Relaxed structures: GaAs0.4375Sb0.5625/In0.125Al0.875As on InP(001)

Each layer is strained to the substrate's lattice, and an alloy is one quasirandom cell.

A superlattice of the two layers (Al20As33Ga24In4Sb15), relaxed in r2SCAN:
96
Lattice="8.3226 0 0 0 8.3226 0 0 0 34.4154" pbc="T T T"
Ga 0.014 4.187 0.638
Ga 4.151 4.157 0.729
Ga 0.088 8.303 0.722
Ga 4.069 0.004 0.767
As 2.06 0.004 2.199
Sb 6.26 0.015 2.235
Sb 6.274 4.143 2.239
Sb 2.052 4.172 2.229
Ga 2.071 6.353 3.639
Ga 2.011 1.989 3.678
Ga 6.352 2.075 3.842
Ga 6.245 6.243 3.774
As 0.077 2.06 5.21
Sb 4.122 2.065 5.244
Sb 0.05 6.258 5.26
Sb 4.106 6.259 5.259
Ga 0.098 0.116 6.705
Ga 0.112 4.044 6.684
Ga 4.055 0.007 6.827
Ga 4.039 4.156 6.804
As 2.036 0.034 8.211
Sb 6.277 0.039 8.201
As 2.036 4.129 8.214
Sb 6.273 4.131 8.208
Ga 1.982 6.247 9.536
Ga 2.063 2.077 9.628
Ga 6.369 6.264 9.71
Ga 6.247 2.067 9.804
As 4.108 2.05 11.055
As 0.045 2.071 11.079
As 0.067 6.267 11.083
Sb 4.124 6.267 11.073
Ga 0.035 4.163 12.401
Ga 0.101 0.018 12.488
Ga 4.14 4.038 12.453
Ga 4.048 0.12 12.578
Sb 6.266 0.048 13.999
As 2.043 0.073 14.014
Sb 2.075 4.132 13.994
Sb 6.258 4.124 13.956
Ga 2.1 6.351 15.365
Ga 1.989 2.023 15.549
Ga 6.204 6.233 15.474
Ga 6.349 2.102 15.61
Sb 0.032 6.166 16.917
As 0.024 2.156 17.03
Sb 4.111 6.267 17.019
Sb 4.153 2.061 17.064
Al 0.044 4.097 18.531
In 0.018 0.042 18.553
Al 4.117 4.177 18.611
Al 4.14 8.307 18.662
As 6.262 4.253 19.864
As 2.06 4.145 20.005
As 6.17 8.227 20.003
As 2.147 0.005 20.096
Al 2.089 2.09 21.415
In 6.229 2.111 21.39
Al 2.073 6.221 21.393
Al 6.248 6.21 21.375
As 4.164 6.22 22.741
As 0.089 2.08 22.838
As 8.319 6.232 22.755
As 4.066 2.086 22.854
Al 0.013 4.171 24.145
Al 4.148 4.176 24.134
Al 0.01 8.303 24.142
Al 4.149 8.294 24.133
As 2.094 4.169 25.486
As 6.228 4.157 25.463
As 2.081 8.307 25.507
As 6.239 8.317 25.486
Al 2.096 2.093 26.838
Al 6.225 2.091 26.834
Al 2.094 6.223 26.834
Al 6.224 6.224 26.829
As 8.32 2.175 28.149
As 0.006 6.139 28.12
As 4.163 2.081 28.226
As 4.15 6.236 28.2
Al 0.009 4.177 29.585
Al 4.154 4.174 29.58
In 0.023 8.303 29.583
Al 4.144 8.305 29.567
As 6.239 4.259 30.916
As 2.086 4.164 30.967
As 6.137 8.217 30.965
As 2.192 8.319 31.056
Al 2.102 2.098 32.355
In 6.225 2.077 32.38
Al 2.111 6.223 32.368
Al 6.214 6.24 32.387
As 0.013 6.263 33.691
As 0.11 2.064 33.779
As 4.052 2.083 33.828
As 4.151 6.237 33.781
